Relaxed structures from a DFT study of these cases:
- MoO2Cl2 adsorbed on a full inhibitor layer of trimethoxy(propyl)silane (bound by Si(nPr)(OMe)3 → SiC6H15O3* + ½ H2; 1.9 per nm²) on bare Ru(0001)
- the reaction MoO2Cl2 → MoOCl2* + O* at a full inhibitor layer of trimethoxy(propyl)silane (bound by Si(nPr)(OMe)3 → SiC6H15O3* + ½ H2; 1.9 per nm²) on bare Ru(0001)
- the reaction MoO2Cl2 → MoO2Cl* + Cl* at a full inhibitor layer of trimethoxy(propyl)silane (bound by Si(nPr)(OMe)3 → SiC6H15O3* + ½ H2; 1.9 per nm²) on bare Ru(0001)
- the reaction MoO2Cl2 → MoO2Cl2* (between the inhibitors) at a full inhibitor layer of trimethoxy(propyl)silane (bound by Si(nPr)(OMe)3 → SiC6H15O3* + ½ H2; 1.9 per nm²) on bare Ru(0001)
- the reaction [C6H15O3Si]* + MoO2Cl2 → Cl* + [C6H15O3Si]MoO2Cl* at a full inhibitor layer of trimethoxy(propyl)silane (bound by Si(nPr)(OMe)3 → SiC6H15O3* + ½ H2; 1.9 per nm²) on bare Ru(0001)
- MoO2Cl2 adsorbed on a full inhibitor layer of trimethoxy(propyl)silane (bound by Si(nPr)(OMe)3 → SiC6H15O3* + ½ H2; 1.9 per nm²), less one molecule per cell, on bare Ru(0001)
- the reaction MoO2Cl2 → MoO2Cl* + Cl* at a full inhibitor layer of trimethoxy(propyl)silane (bound by Si(nPr)(OMe)3 → SiC6H15O3* + ½ H2; 1.9 per nm²), less one molecule per cell, on bare Ru(0001)

They can include metastable forms and reference structures, such as a clean host or a free molecule. Learned potentials proposed many of the starting structures, and made any amorphous part.

A slab (C12Cl2H30MoO8Ru100Si2), relaxed in r2SCAN+rVV10 with the first 50 atoms held:
155
Lattice="13.485 0 0 -6.7425 11.6784 0 0 0 25" pbc="T T F"
Ru 0 1.557 6
Ru 2.697 1.557 6
Ru 5.394 1.557 6
Ru 8.091 1.557 6
Ru 10.788 1.557 6
Ru -1.349 3.893 6
Ru 1.348 3.893 6
Ru 4.045 3.893 6
Ru 6.742 3.893 6
Ru 9.439 3.893 6
Ru -2.697 6.229 6
Ru 0 6.229 6
Ru 2.697 6.229 6
Ru 5.394 6.229 6
Ru 8.091 6.229 6
Ru -4.046 8.564 6
Ru -1.349 8.564 6
Ru 1.348 8.564 6
Ru 4.045 8.564 6
Ru 6.742 8.564 6
Ru -5.394 10.9 6
Ru -2.697 10.9 6
Ru 0 10.9 6
Ru 2.697 10.9 6
Ru 5.394 10.9 6
Ru 1.348 0.779 8.126
Ru 4.045 0.779 8.126
Ru 6.742 0.779 8.126
Ru 9.439 0.779 8.126
Ru 12.136 0.779 8.126
Ru 0 3.114 8.126
Ru 2.697 3.114 8.126
Ru 5.394 3.114 8.126
Ru 8.091 3.114 8.126
Ru 10.788 3.114 8.126
Ru -1.349 5.45 8.126
Ru 1.348 5.45 8.126
Ru 4.045 5.45 8.126
Ru 6.742 5.45 8.126
Ru 9.439 5.45 8.126
Ru -2.697 7.786 8.126
Ru 0 7.786 8.126
Ru 2.697 7.786 8.126
Ru 5.394 7.786 8.126
Ru 8.091 7.786 8.126
Ru -4.046 10.121 8.126
Ru -1.349 10.121 8.126
Ru 1.348 10.121 8.126
Ru 4.045 10.121 8.126
Ru 6.742 10.121 8.126
Ru -1.342 3.892 10.246
Ru 9.452 3.886 10.24
Ru -2.69 6.224 10.245
Ru 0.004 6.226 10.249
Ru 8.089 6.225 10.204
Ru -1.346 8.574 10.242
Ru 4.051 8.57 10.249
Ru -2.694 10.902 10.246
Ru 5.381 10.905 10.221
Ru 0.002 1.553 10.251
Ru 2.691 1.562 10.257
Ru 5.401 1.555 10.25
Ru 8.09 1.552 10.256
Ru 10.79 1.563 10.264
Ru 1.348 3.899 10.264
Ru 4.042 3.894 10.252
Ru 6.736 3.898 10.251
Ru 2.7 6.229 10.26
Ru 5.402 6.23 10.265
Ru -4.069 8.568 10.293
Ru 1.349 8.56 10.252
Ru 6.753 8.56 10.257
Ru -5.386 10.891 10.271
Ru 0.009 10.908 10.253
Ru 2.691 10.9 10.266
Ru 1.379 0.811 12.286
Ru 4.024 0.81 12.278
Ru 6.714 0.804 12.342
Ru 9.463 0.794 12.345
Ru 12.115 0.778 12.264
Ru 0 3.093 12.34
Ru 2.723 3.102 12.284
Ru 5.36 3.127 12.307
Ru 8.103 3.109 12.275
Ru 10.772 3.127 12.274
Ru 9.436 5.443 12.271
Ru -1.369 5.466 12.336
Ru 1.379 5.47 12.345
Ru 4.07 5.469 12.295
Ru 6.733 5.457 12.321
Ru -2.662 7.792 12.288
Ru 0 7.801 12.268
Ru 2.734 7.788 12.282
Ru 5.333 7.798 12.31
Ru -1.338 10.116 12.27
Ru 1.349 10.084 12.335
Ru 4.053 10.101 12.278
Ru -3.979 10.141 12.398
Ru 6.714 10.181 12.387
Ru 8.05 7.802 12.458
Cl 8.247 6.109 14.251
H -2.566 7.571 14.302
O 6.747 10.786 14.354
C 6.452 0.819 14.496
H 5.443 2.768 14.451
C -1.564 5.629 14.488
Mo 7.805 9.33 14.518
O 9.368 0.744 14.592
O -0.067 3.187 14.602
H 7.994 3.172 14.619
O 1.315 5.525 14.633
O -4.032 9.964 14.552
O 1.244 10.101 14.589
H 5.623 0.114 14.674
H -0.853 7.667 14.744
H -2.451 5.036 14.751
H 1.688 2.113 14.928
C -1.763 7.074 14.925
H 1.703 8.13 14.883
H 3.238 6.158 14.973
Si 7.964 0.017 15.102
H 11.298 0.203 15.129
H 10.948 1.952 15.095
C 6.119 2.177 15.122
Si -0.094 4.78 15.118
H 0.173 1.216 15.152
H 2.981 4.421 15.234
H 3.044 9.248 15.232
C 0.667 2.171 15.321
C 1.965 9.094 15.325
C 10.555 0.97 15.371
C 2.546 5.415 15.376
C 7.313 3.044 15.48
H 7.002 4.043 15.789
H 5.497 2.034 16.018
H 7.907 2.597 16.283
H 10.306 0.937 16.432
H 0.694 2.415 16.383
H 2.347 5.6 16.432
C -2.239 7.296 16.36
Cl 6.896 8.234 16.35
H 1.668 9.123 16.374
H -2.449 8.354 16.533
H -3.159 6.737 16.551
O 1.423 11.641 16.733
O 0.078 4.723 16.753
H -1.478 6.968 17.072
H -1.944 4.521 17.242
H -0.237 10.455 17.208
C -0.951 4.234 17.603
C 0.343 11.3 17.594
H 6.412 0.473 17.724
H -0.909 3.143 17.678
H -0.805 4.658 18.597
H 0.757 11.025 18.564

A slab (C12Cl2H30MoO8Ru100Si2), relaxed in r2SCAN+rVV10 with the first 50 atoms held:
155
Lattice="13.485 0 0 -6.7425 11.6784 0 0 0 25" pbc="T T F"
Ru 0 1.557 6
Ru 2.697 1.557 6
Ru 5.394 1.557 6
Ru 8.091 1.557 6
Ru 10.788 1.557 6
Ru -1.349 3.893 6
Ru 1.348 3.893 6
Ru 4.045 3.893 6
Ru 6.742 3.893 6
Ru 9.439 3.893 6
Ru -2.697 6.229 6
Ru 0 6.229 6
Ru 2.697 6.229 6
Ru 5.394 6.229 6
Ru 8.091 6.229 6
Ru -4.046 8.564 6
Ru -1.349 8.564 6
Ru 1.348 8.564 6
Ru 4.045 8.564 6
Ru 6.742 8.564 6
Ru -5.394 10.9 6
Ru -2.697 10.9 6
Ru 0 10.9 6
Ru 2.697 10.9 6
Ru 5.394 10.9 6
Ru 1.348 0.779 8.126
Ru 4.045 0.779 8.126
Ru 6.742 0.779 8.126
Ru 9.439 0.779 8.126
Ru 12.136 0.779 8.126
Ru 0 3.114 8.126
Ru 2.697 3.114 8.126
Ru 5.394 3.114 8.126
Ru 8.091 3.114 8.126
Ru 10.788 3.114 8.126
Ru -1.349 5.45 8.126
Ru 1.348 5.45 8.126
Ru 4.045 5.45 8.126
Ru 6.742 5.45 8.126
Ru 9.439 5.45 8.126
Ru -2.697 7.786 8.126
Ru 0 7.786 8.126
Ru 2.697 7.786 8.126
Ru 5.394 7.786 8.126
Ru 8.091 7.786 8.126
Ru -4.046 10.121 8.126
Ru -1.349 10.121 8.126
Ru 1.348 10.121 8.126
Ru 4.045 10.121 8.126
Ru 6.742 10.121 8.126
Ru -2.69 6.225 10.238
Ru -5.382 10.9 10.238
Ru -2.691 10.897 10.246
Ru 5.384 10.906 10.217
Ru 0.003 1.55 10.263
Ru 2.693 1.562 10.253
Ru 5.399 1.554 10.251
Ru 8.09 1.557 10.256
Ru 10.787 1.561 10.254
Ru -1.342 3.896 10.253
Ru 1.347 3.894 10.265
Ru 4.042 3.896 10.261
Ru 6.74 3.895 10.256
Ru 9.444 3.893 10.252
Ru 0.002 6.224 10.259
Ru 2.698 6.228 10.255
Ru 5.392 6.228 10.253
Ru 8.086 6.228 10.251
Ru -4.053 8.57 10.283
Ru -1.35 8.568 10.251
Ru 1.351 8.563 10.26
Ru 4.046 8.556 10.254
Ru 6.745 8.568 10.259
Ru 0.005 10.903 10.255
Ru 2.684 10.906 10.269
Ru 1.345 0.775 12.296
Ru 4.026 0.802 12.278
Ru 6.715 0.799 12.341
Ru 9.466 0.804 12.348
Ru 12.136 0.761 12.275
Ru -0.003 3.083 12.342
Ru 2.723 3.097 12.285
Ru 5.362 3.125 12.308
Ru 8.101 3.144 12.289
Ru 10.779 3.113 12.275
Ru 4.057 5.432 12.291
Ru 6.736 5.414 12.297
Ru 9.429 5.415 12.275
Ru -1.373 5.472 12.341
Ru 1.379 5.453 12.346
Ru 8.123 7.729 12.345
Ru -2.68 7.784 12.294
Ru 0.004 7.798 12.284
Ru 2.694 7.785 12.275
Ru -1.354 10.109 12.274
Ru 1.347 10.099 12.334
Ru 4.056 10.134 12.272
Ru 6.723 10.178 12.324
Ru 5.353 7.773 12.357
Ru -4.029 10.142 12.356
H -2.581 7.522 14.391
O 5.28 8.072 14.391
C 6.46 0.814 14.495
H 5.406 2.733 14.47
C -1.58 5.563 14.497
H -0.009 7.895 14.508
O 9.376 0.811 14.587
O -0.091 3.139 14.587
H 7.97 3.196 14.602
O 1.331 5.448 14.6
Mo 6.663 9.234 14.558
O 1.379 10.14 14.583
H 5.637 0.101 14.676
H -2.426 4.885 14.691
Cl 8.121 7.249 14.75
H 2.319 8.322 14.767
Cl -4.296 10.34 14.766
H 3.255 6.099 14.919
H 0.115 1.124 14.979
H 3.385 9.721 15.046
Si 7.994 0.052 15.101
H 1.617 2.065 15.133
C 6.112 2.168 15.13
H 10.798 2.215 15.055
Si -0.087 4.73 15.105
C -1.895 6.946 15.069
H 11.326 0.513 15.225
C 2.382 9.318 15.216
C 0.54 2.068 15.325
H 2.995 4.374 15.259
C 2.56 5.373 15.35
C 10.502 1.214 15.384
C -0.699 7.825 15.372
C 7.286 3.074 15.463
H -1.004 8.846 15.611
H 6.952 4.078 15.733
O 6.182 10.448 15.662
H 5.516 2.009 16.041
H -2.516 6.854 15.97
H -0.104 7.425 16.2
H 7.884 2.671 16.287
H 2.184 9.257 16.288
H 10.217 1.221 16.436
H 0.346 2.194 16.391
H 2.358 5.609 16.395
O 8.181 0.017 16.732
O 0.114 4.687 16.735
H -1.794 3.899 17.106
H -0.577 11.434 17.225
C -0.958 4.388 17.619
C 0.426 11.204 17.599
H 0.511 10.118 17.715
H -1.328 5.307 18.082
H -0.593 3.72 18.401
H 0.554 11.672 18.576

A slab (C12Cl2H30MoO8Ru100Si2), relaxed in r2SCAN+rVV10 with the first 50 atoms held:
155
Lattice="13.485 0 0 -6.7425 11.6784 0 0 0 25" pbc="T T F"
Ru 0 1.557 6
Ru 2.697 1.557 6
Ru 5.394 1.557 6
Ru 8.091 1.557 6
Ru 10.788 1.557 6
Ru -1.349 3.893 6
Ru 1.348 3.893 6
Ru 4.045 3.893 6
Ru 6.742 3.893 6
Ru 9.439 3.893 6
Ru -2.697 6.229 6
Ru 0 6.229 6
Ru 2.697 6.229 6
Ru 5.394 6.229 6
Ru 8.091 6.229 6
Ru -4.046 8.564 6
Ru -1.349 8.564 6
Ru 1.348 8.564 6
Ru 4.045 8.564 6
Ru 6.742 8.564 6
Ru -5.394 10.9 6
Ru -2.697 10.9 6
Ru 0 10.9 6
Ru 2.697 10.9 6
Ru 5.394 10.9 6
Ru 1.348 0.779 8.126
Ru 4.045 0.779 8.126
Ru 6.742 0.779 8.126
Ru 9.439 0.779 8.126
Ru 12.136 0.779 8.126
Ru 0 3.114 8.126
Ru 2.697 3.114 8.126
Ru 5.394 3.114 8.126
Ru 8.091 3.114 8.126
Ru 10.788 3.114 8.126
Ru -1.349 5.45 8.126
Ru 1.348 5.45 8.126
Ru 4.045 5.45 8.126
Ru 6.742 5.45 8.126
Ru 9.439 5.45 8.126
Ru -2.697 7.786 8.126
Ru 0 7.786 8.126
Ru 2.697 7.786 8.126
Ru 5.394 7.786 8.126
Ru 8.091 7.786 8.126
Ru -4.046 10.121 8.126
Ru -1.349 10.121 8.126
Ru 1.348 10.121 8.126
Ru 4.045 10.121 8.126
Ru 6.742 10.121 8.126
Ru 5.397 1.554 10.247
Ru -2.697 6.222 10.243
Ru -0.004 6.225 10.249
Ru 5.401 6.214 10.242
Ru 6.745 8.548 10.239
Ru -1.349 8.574 10.248
Ru 4.038 8.573 10.214
Ru -5.369 10.914 10.208
Ru -0.005 1.553 10.258
Ru 2.696 1.565 10.25
Ru 8.089 1.555 10.259
Ru 10.785 1.556 10.261
Ru -1.348 3.894 10.25
Ru 1.345 3.895 10.268
Ru 4.038 3.895 10.259
Ru 6.74 3.897 10.254
Ru 9.443 3.899 10.253
Ru 2.693 6.233 10.266
Ru 8.087 6.228 10.269
Ru -4.057 8.571 10.268
Ru 1.35 8.561 10.265
Ru -2.696 10.895 10.255
Ru 0.002 10.907 10.254
Ru 2.691 10.905 10.284
Ru 5.386 10.905 10.25
Ru 1.357 0.783 12.283
Ru 4.008 0.792 12.283
Ru 6.702 0.814 12.344
Ru 9.456 0.798 12.349
Ru 12.132 0.768 12.292
Ru -0.002 3.086 12.337
Ru 2.713 3.095 12.287
Ru 5.363 3.128 12.311
Ru 10.772 3.119 12.279
Ru 8.102 3.151 12.289
Ru 4.061 5.429 12.288
Ru 6.73 5.45 12.302
Ru 9.412 5.442 12.289
Ru -1.382 5.461 12.336
Ru 1.368 5.464 12.343
Ru -2.686 7.784 12.295
Ru -0.006 7.798 12.27
Ru 2.71 7.79 12.291
Ru 5.344 7.754 12.292
Ru 8.107 7.772 12.338
Ru -1.355 10.111 12.282
Ru 1.306 10.107 12.34
Ru 6.76 10.169 12.281
Ru -4.067 10.119 12.353
Ru 4.073 10.117 12.374
O 4.279 8.754 13.905
H -2.614 7.516 14.32
H 5.406 2.879 14.385
C 6.421 0.923 14.494
C -1.598 5.589 14.49
Cl -4.953 9.191 14.515
Mo 5.952 9.486 14.546
O 9.362 0.787 14.579
O -0.07 3.162 14.587
H 7.977 3.266 14.6
O 1.278 5.526 14.62
O 1.19 10.209 14.582
H 5.59 0.224 14.68
H -2.484 4.988 14.747
H -0.904 7.628 14.777
C -1.81 7.028 14.946
H 1.492 8.208 14.872
H 0.314 1.181 14.995
H 1.752 2.236 15.015
H 10.267 2.584 15.047
H 3.112 6.382 15.005
Si 7.934 0.119 15.105
H 11.308 1.128 15.137
C 6.08 2.296 15.075
Si -0.112 4.753 15.113
H 3.057 4.62 15.222
C 10.319 1.531 15.35
C 0.696 2.159 15.293
C 7.262 3.177 15.439
C 2.508 5.552 15.378
C 1.623 9.132 15.438
O 5.714 10.835 15.54
H 6.95 4.194 15.683
H 2.673 9.25 15.705
Cl 6.172 7.525 15.879
H 5.434 2.179 15.957
H 7.819 2.766 16.287
H 1.002 9.11 16.336
H 10.092 1.424 16.411
H 0.58 2.293 16.368
H 2.278 5.691 16.434
C -2.299 7.219 16.38
H -3.227 6.666 16.547
H -2.503 8.273 16.579
O 8.135 0.076 16.732
O 0.068 4.688 16.746
H -1.548 6.869 17.092
H -1.951 4.443 17.232
H -0.493 10.998 17.246
C -0.953 4.188 17.601
C 0.307 11.635 17.64
H -0.883 3.1 17.696
H 6.628 0.94 17.865
H -0.822 4.634 18.587
H 0.682 11.192 18.563

A slab (C12Cl2H30MoO8Ru100Si2), relaxed in r2SCAN+rVV10 with the first 50 atoms held:
155
Lattice="13.485 0 0 -6.7425 11.6784 0 0 0 25" pbc="T T F"
Ru 0 1.557 6
Ru 2.697 1.557 6
Ru 5.394 1.557 6
Ru 8.091 1.557 6
Ru 10.788 1.557 6
Ru -1.349 3.893 6
Ru 1.348 3.893 6
Ru 4.045 3.893 6
Ru 6.742 3.893 6
Ru 9.439 3.893 6
Ru -2.697 6.229 6
Ru 0 6.229 6
Ru 2.697 6.229 6
Ru 5.394 6.229 6
Ru 8.091 6.229 6
Ru -4.046 8.564 6
Ru -1.349 8.564 6
Ru 1.348 8.564 6
Ru 4.045 8.564 6
Ru 6.742 8.564 6
Ru -5.394 10.9 6
Ru -2.697 10.9 6
Ru 0 10.9 6
Ru 2.697 10.9 6
Ru 5.394 10.9 6
Ru 1.348 0.779 8.126
Ru 4.045 0.779 8.126
Ru 6.742 0.779 8.126
Ru 9.439 0.779 8.126
Ru 12.136 0.779 8.126
Ru 0 3.114 8.126
Ru 2.697 3.114 8.126
Ru 5.394 3.114 8.126
Ru 8.091 3.114 8.126
Ru 10.788 3.114 8.126
Ru -1.349 5.45 8.126
Ru 1.348 5.45 8.126
Ru 4.045 5.45 8.126
Ru 6.742 5.45 8.126
Ru 9.439 5.45 8.126
Ru -2.697 7.786 8.126
Ru 0 7.786 8.126
Ru 2.697 7.786 8.126
Ru 5.394 7.786 8.126
Ru 8.091 7.786 8.126
Ru -4.046 10.121 8.126
Ru -1.349 10.121 8.126
Ru 1.348 10.121 8.126
Ru 4.045 10.121 8.126
Ru 6.742 10.121 8.126
Ru -0.014 1.563 10.226
Ru -1.345 3.894 10.247
Ru 9.445 3.895 10.249
Ru -2.69 6.216 10.24
Ru 0.003 6.225 10.247
Ru -4.055 8.555 10.239
Ru -1.345 8.571 10.233
Ru 4.045 8.565 10.245
Ru -5.398 10.897 10.248
Ru 8.092 1.549 10.262
Ru 2.685 1.557 10.258
Ru 5.4 1.551 10.256
Ru 10.784 1.558 10.258
Ru 1.348 3.893 10.275
Ru 4.047 3.892 10.261
Ru 6.739 3.893 10.252
Ru 2.7 6.23 10.261
Ru 5.393 6.226 10.257
Ru 8.086 6.229 10.258
Ru 1.354 8.562 10.255
Ru 6.746 8.566 10.256
Ru -2.696 10.906 10.256
Ru 0.007 10.906 10.261
Ru 2.696 10.9 10.271
Ru 5.396 10.901 10.254
Ru 1.344 0.771 12.312
Ru 6.737 0.805 12.343
Ru 9.473 0.791 12.344
Ru 12.141 0.781 12.274
Ru -0.009 3.097 12.348
Ru 2.697 3.126 12.288
Ru 5.392 3.138 12.311
Ru 8.114 3.148 12.292
Ru 10.782 3.118 12.274
Ru -1.38 5.473 12.327
Ru 1.375 5.472 12.347
Ru 4.071 5.464 12.302
Ru 6.738 5.465 12.305
Ru 9.415 5.453 12.284
Ru 8.076 7.741 12.289
Ru -2.701 7.759 12.274
Ru 0.002 7.806 12.265
Ru 2.731 7.789 12.285
Ru 5.391 7.763 12.298
Ru -3.983 10.06 12.325
Ru -1.326 10.111 12.275
Ru 1.361 10.09 12.348
Ru 4.067 10.097 12.28
Ru 4.015 0.837 12.367
Ru 6.714 10.116 12.358
H -2.7 7.644 14.26
O -3.58 9.967 14.325
O 3.71 1.059 14.447
H 5.591 2.851 14.387
C 6.584 0.889 14.497
H 8.202 3.186 14.522
C -1.644 5.731 14.463
Mo -4.372 11.56 14.515
O 9.482 0.72 14.586
O -0.179 3.296 14.628
O 1.257 5.585 14.62
O 1.292 10.142 14.599
H 5.739 0.222 14.707
H -2.531 5.14 14.74
H -0.96 7.791 14.652
Cl 6.77 10.386 14.762
C -1.857 7.185 14.861
H 1.675 8.159 14.92
H 3.185 6.194 14.971
Si 8.06 0.057 15.122
H 11.473 0.647 15.1
C 6.281 2.274 15.066
H 10.73 2.27 15.119
Si -0.178 4.897 15.118
H 0.154 1.351 15.166
H 1.61 2.402 15.201
H 3.076 9.227 15.192
H 2.896 4.472 15.286
C 1.996 9.119 15.329
C 10.578 1.215 15.365
C 0.54 2.335 15.422
C 7.49 3.139 15.372
C 2.476 5.476 15.388
H 7.21 4.169 15.597
H 5.658 2.18 15.965
H 8.061 2.736 16.216
C -2.31 7.437 16.298
H 10.357 1.093 16.426
H 2.263 5.697 16.434
H -2.555 8.491 16.443
H 1.744 9.184 16.388
H 0.395 2.514 16.486
H -3.204 6.85 16.522
O 8.252 0.008 16.75
O -0.006 4.89 16.75
Cl 2.139 0.1 16.886
H -1.524 7.155 17.001
H -2.027 4.638 17.225
H -0.092 10.459 17.308
H 6.409 0.515 17.584
C -1.03 4.473 17.644
C 0.406 11.389 17.603
H -0.919 3.412 17.885
H -0.941 5.05 18.565
H 0.787 11.277 18.617

A slab (C12Cl2H30MoO8Ru100Si2), relaxed in r2SCAN+rVV10 with the first 50 atoms held:
155
Lattice="13.485 0 0 -6.7425 11.6784 0 0 0 25" pbc="T T F"
Ru 0 1.557 6
Ru 2.697 1.557 6
Ru 5.394 1.557 6
Ru 8.091 1.557 6
Ru 10.788 1.557 6
Ru -1.349 3.893 6
Ru 1.348 3.893 6
Ru 4.045 3.893 6
Ru 6.742 3.893 6
Ru 9.439 3.893 6
Ru -2.697 6.229 6
Ru 0 6.229 6
Ru 2.697 6.229 6
Ru 5.394 6.229 6
Ru 8.091 6.229 6
Ru -4.046 8.564 6
Ru -1.349 8.564 6
Ru 1.348 8.564 6
Ru 4.045 8.564 6
Ru 6.742 8.564 6
Ru -5.394 10.9 6
Ru -2.697 10.9 6
Ru 0 10.9 6
Ru 2.697 10.9 6
Ru 5.394 10.9 6
Ru 1.348 0.779 8.126
Ru 4.045 0.779 8.126
Ru 6.742 0.779 8.126
Ru 9.439 0.779 8.126
Ru 12.136 0.779 8.126
Ru 0 3.114 8.126
Ru 2.697 3.114 8.126
Ru 5.394 3.114 8.126
Ru 8.091 3.114 8.126
Ru 10.788 3.114 8.126
Ru -1.349 5.45 8.126
Ru 1.348 5.45 8.126
Ru 4.045 5.45 8.126
Ru 6.742 5.45 8.126
Ru 9.439 5.45 8.126
Ru -2.697 7.786 8.126
Ru 0 7.786 8.126
Ru 2.697 7.786 8.126
Ru 5.394 7.786 8.126
Ru 8.091 7.786 8.126
Ru -4.046 10.121 8.126
Ru -1.349 10.121 8.126
Ru 1.348 10.121 8.126
Ru 4.045 10.121 8.126
Ru 6.742 10.121 8.126
Ru 2.694 1.563 10.249
Ru 5.4 1.555 10.249
Ru -1.345 3.894 10.249
Ru 9.444 3.896 10.25
Ru -2.694 6.225 10.237
Ru -0.003 6.226 10.246
Ru 5.396 6.226 10.247
Ru 8.094 6.222 10.243
Ru -1.349 8.569 10.247
Ru 4.048 8.568 10.232
Ru -2.69 10.899 10.238
Ru 5.384 10.913 10.219
Ru 0 1.551 10.261
Ru 8.089 1.555 10.258
Ru 10.785 1.561 10.254
Ru 1.346 3.897 10.267
Ru 4.041 3.897 10.261
Ru 6.739 3.897 10.253
Ru 2.689 6.226 10.264
Ru -4.056 8.571 10.288
Ru 1.345 8.561 10.263
Ru 6.748 8.557 10.253
Ru -5.385 10.893 10.254
Ru 0.004 10.908 10.257
Ru 2.689 10.905 10.274
Ru 1.346 0.794 12.296
Ru 4.03 0.808 12.273
Ru 6.717 0.816 12.347
Ru 9.459 0.801 12.343
Ru 12.139 0.767 12.274
Ru -0.002 3.087 12.339
Ru 2.718 3.098 12.283
Ru 5.361 3.132 12.311
Ru 8.103 3.148 12.286
Ru 10.777 3.114 12.272
Ru 4.068 5.423 12.287
Ru 6.737 5.425 12.289
Ru 9.422 5.424 12.273
Ru -1.388 5.459 12.333
Ru 1.36 5.46 12.345
Ru -2.681 7.784 12.298
Ru -0.012 7.801 12.272
Ru 2.712 7.79 12.299
Ru 5.365 7.788 12.305
Ru -1.345 10.104 12.272
Ru 1.309 10.108 12.338
Ru 4.073 10.114 12.298
Ru 8.077 7.731 12.36
Ru -3.99 10.166 12.366
Ru 6.743 10.163 12.352
H -2.803 7.402 14.328
Cl 4.024 8.584 14.269
C 6.476 0.911 14.507
H 5.456 2.856 14.456
C -1.668 5.546 14.481
O -4.139 10.359 14.452
O 9.388 0.799 14.567
O -0.078 3.163 14.593
H 8.019 3.263 14.61
O 1.236 5.529 14.634
Mo 7.66 9.761 14.558
O 1.308 10.189 14.583
H 5.643 0.209 14.681
H -2.523 4.894 14.723
H -1.094 7.611 14.739
H 1.578 1.934 14.856
C -1.957 6.97 14.938
Cl 7.813 7.426 14.865
H 1.108 8.176 14.907
H 11.103 1.812 15.047
H 3.198 6.038 14.952
H 11.264 0.03 15.062
Si 7.984 0.096 15.105
C 6.141 2.272 15.124
Si -0.162 4.751 15.109
C 10.616 0.873 15.321
H 0.009 1.223 15.302
C 0.61 2.13 15.332
H 2.824 4.329 15.269
C 2.462 5.355 15.378
C 7.333 3.148 15.469
C 0.974 9.105 15.463
O 6.684 10.56 15.716
H 7.022 4.156 15.752
H -0.067 9.191 15.789
H 5.525 2.131 16.025
H 7.927 2.721 16.284
H 1.641 9.119 16.326
H 10.388 0.853 16.387
H 0.768 2.451 16.362
H 2.283 5.59 16.427
C -2.404 7.151 16.388
H -3.267 6.519 16.61
H -2.697 8.188 16.572
O 8.184 0.04 16.733
O 0.005 4.7 16.746
H -1.595 6.887 17.073
H -2.005 4.393 17.229
H -0.533 11.296 17.292
C -1 4.153 17.589
C 7.124 0.083 17.676
H -0.904 3.064 17.653
H 6.896 1.117 17.947
H -0.877 4.574 18.587
H 0.698 11.225 18.571
